Relaxed point defects in RbNa2BiTe3 (P213)

Each is one defect in a periodic cell, named by the atoms that it adds and removes. Nearby atoms may have rearranged, and its site needn't be the most stable one. Unless it was free, the lattice is the bulk crystal's, which may come from another functional.

One interstitial H atom (Bi8HNa16Rb8Te24, charge +1), loosely relaxed in r2SCAN+rVV10:
57
Lattice="9.9439 9.9439 0 9.9439 0 -9.9439 0 9.9439 -9.9439" pbc="T T T"
Rb 10.679 10.591 -19.156
Na 16.688 18.095 -18.116
H 10.971 12.771 -17.359
Te 15.904 15.008 -17.31
Na 13.358 13.122 -16.642
Te 10.196 12.306 -15.865
Rb 19.047 15.611 -15.77
Bi 10.496 9.322 -15.382
Te 7.675 8.933 -15.018
Te 12.54 15.953 -14.816
Bi 15.369 15.442 -14.503
Rb 14.188 9.275 -14.066
Rb 14.208 19.152 -14.112
Te 15.059 12.635 -13.899
Na 18.136 11.731 -13.091
Na 11.889 13.207 -13.038
Na 7.99 11.692 -12.934
Te 10.934 10.032 -12.634
Te 8.864 14.792 -12.385
Te 8.955 4.947 -12.343
Na 11.699 6.858 -11.724
Na 8.126 8.139 -11.749
Na 11.744 16.752 -11.732
Te 4.939 7.598 -10.981
Te 14.824 7.596 -10.978
Rb 5.642 14.164 -10.74
Rb 15.704 14.178 -10.741
Bi 4.516 10.372 -10.315
Bi 14.487 10.393 -10.324
Te 7.281 11.063 -9.89
Te 17.268 11.054 -9.923
Te 12.299 13.929 -9.899
Te 12.202 3.892 -9.697
Bi 9.454 14.41 -9.584
Bi 9.403 4.595 -9.54
Rb 10.715 10.732 -9.202
Te 9.86 7.373 -8.963
Te 9.832 17.203 -8.978
Na 3.145 6.766 -8.157
Na 13.079 6.769 -8.096
Na 6.734 8.159 -8.132
Te 3.874 9.938 -7.535
Te 13.842 9.974 -7.544
Te 5.958 5.039 -7.324
Na 6.616 1.819 -6.779
Na 13.082 13.121 -6.788
Na 6.845 11.752 -6.721
Te 10.017 12.3 -6.024
Rb 9.158 5.766 -5.815
Bi 10.378 9.497 -5.419
Te 7.586 8.879 -4.997
Te 2.516 6.129 -4.913
Bi 5.352 5.523 -4.55
Te 4.899 2.724 -3.97
Na 1.745 3.177 -3.18
Te 10.996 9.922 -2.63
Na 8.113 8.094 -1.826

One interstitial H atom (Bi8HNa16Rb8Te24, charge -1), loosely relaxed in r2SCAN+rVV10:
57
Lattice="9.9439 9.9439 0 9.9439 0 -9.9439 0 9.9439 -9.9439" pbc="T T T"
Rb 10.769 10.666 -19.067
Na 16.784 18.261 -18.146
Te 15.947 15.066 -17.312
Na 13.119 13.156 -16.739
Te 9.998 12.376 -15.954
Rb 19.127 15.719 -15.701
Bi 10.356 9.566 -15.401
Te 7.595 8.882 -14.94
Te 12.55 15.941 -14.825
Bi 15.37 15.36 -14.499
Rb 14.221 9.145 -14.11
Rb 14.192 19.071 -14.076
Te 14.935 12.565 -13.995
Na 8.139 11.714 -13.164
Na 11.715 13.118 -13.155
Na 18.062 11.735 -13.006
Te 11.009 9.895 -12.633
Te 8.831 4.897 -12.329
Te 8.865 14.839 -12.331
Na 8.202 8.072 -11.734
Na 11.735 16.673 -11.71
Na 11.825 6.821 -11.621
Te 4.944 7.488 -10.956
Te 15.126 7.503 -11.01
Rb 5.68 14.044 -10.716
Rb 15.571 13.979 -10.75
Bi 4.527 10.281 -10.358
Bi 14.082 10.101 -10.319
H 12.442 9.163 -10.228
Te 7.31 10.958 -10.011
Te 12.237 3.91 -9.897
Te 17.39 11.142 -9.938
Te 12.226 13.837 -9.881
Bi 9.373 4.347 -9.545
Bi 9.432 14.465 -9.531
Rb 10.607 10.701 -9.072
Te 9.933 7.23 -8.977
Te 9.934 17.235 -8.927
Na 6.845 8.142 -8.159
Na 3.19 6.749 -8.117
Na 13.106 6.845 -8.136
Te 3.973 9.953 -7.551
Te 13.956 10.033 -7.447
Te 5.989 5.06 -7.35
Na 6.795 1.836 -6.893
Na 6.798 11.776 -6.758
Na 13.122 13.127 -6.751
Te 10.009 12.348 -5.959
Rb 9.176 5.789 -5.793
Bi 10.441 9.545 -5.393
Te 7.648 8.914 -5.016
Te 2.621 6.002 -4.862
Bi 5.43 5.402 -4.532
Te 5.007 2.609 -3.969
Na 1.756 3.214 -3.145
Te 11.051 9.907 -2.598
Na 8.216 8.329 -1.72

One interstitial H atom (Bi8HNa16Rb8Te24, atomic moments summing to 0.7 μB), loosely relaxed in r2SCAN+rVV10:
57
Lattice="9.9439 9.9439 0 9.9439 0 -9.9439 0 9.9439 -9.9439" pbc="T T T"
Rb 10.808 10.812 -19.333
Na 16.732 18.111 -17.97
Te 15.946 14.977 -17.211
Na 13.126 13.117 -16.731
Bi 10.348 9.437 -16.039
Te 10.063 12.329 -16.039
Rb 19.058 15.653 -15.56
Te 7.78 8.942 -14.765
Te 12.533 15.897 -14.843
Bi 15.316 15.291 -14.412
Rb 13.962 9.127 -14.166
Rb 14.23 19.042 -14.149
Te 14.953 12.488 -13.839
Na 18.111 11.682 -13.073
Na 8.166 11.755 -13.086
Na 11.709 13.116 -13.149
Te 10.838 9.82 -12.55
Te 8.937 4.833 -12.21
Te 8.957 14.871 -12.248
Na 11.711 6.684 -11.724
Na 11.769 16.657 -11.731
Na 8.149 8.038 -11.578
H 12.162 10.22 -11.525
Te 4.96 7.531 -10.976
Te 14.86 7.586 -11
Rb 15.722 14.097 -10.683
Rb 5.805 14.153 -10.675
Bi 4.58 10.331 -10.371
Bi 14.572 10.371 -10.318
Te 12.362 4.032 -9.879
Te 7.33 11.001 -9.885
Te 17.341 10.991 -9.88
Te 12.332 13.891 -9.859
Bi 9.546 4.498 -9.396
Bi 9.537 14.449 -9.45
Rb 10.728 10.716 -9.096
Te 9.879 7.307 -8.827
Te 9.893 17.291 -8.738
Na 3.176 6.713 -8.114
Na 13.124 6.769 -8.116
Na 6.737 8.138 -8.067
Te 3.88 9.946 -7.592
Te 13.918 9.962 -7.539
Te 5.993 5.007 -7.3
Na 6.84 1.821 -6.685
Na 6.763 11.733 -6.71
Na 13.128 13.087 -6.725
Te 9.982 12.282 -5.95
Rb 9.12 5.713 -5.688
Bi 10.291 9.452 -5.446
Te 2.59 5.897 -4.905
Te 7.51 8.85 -4.942
Bi 5.396 5.389 -4.502
Te 5.056 2.584 -3.886
Na 1.819 3.125 -3.149
Te 11.005 9.787 -2.676
Na 8.149 8.106 -1.752
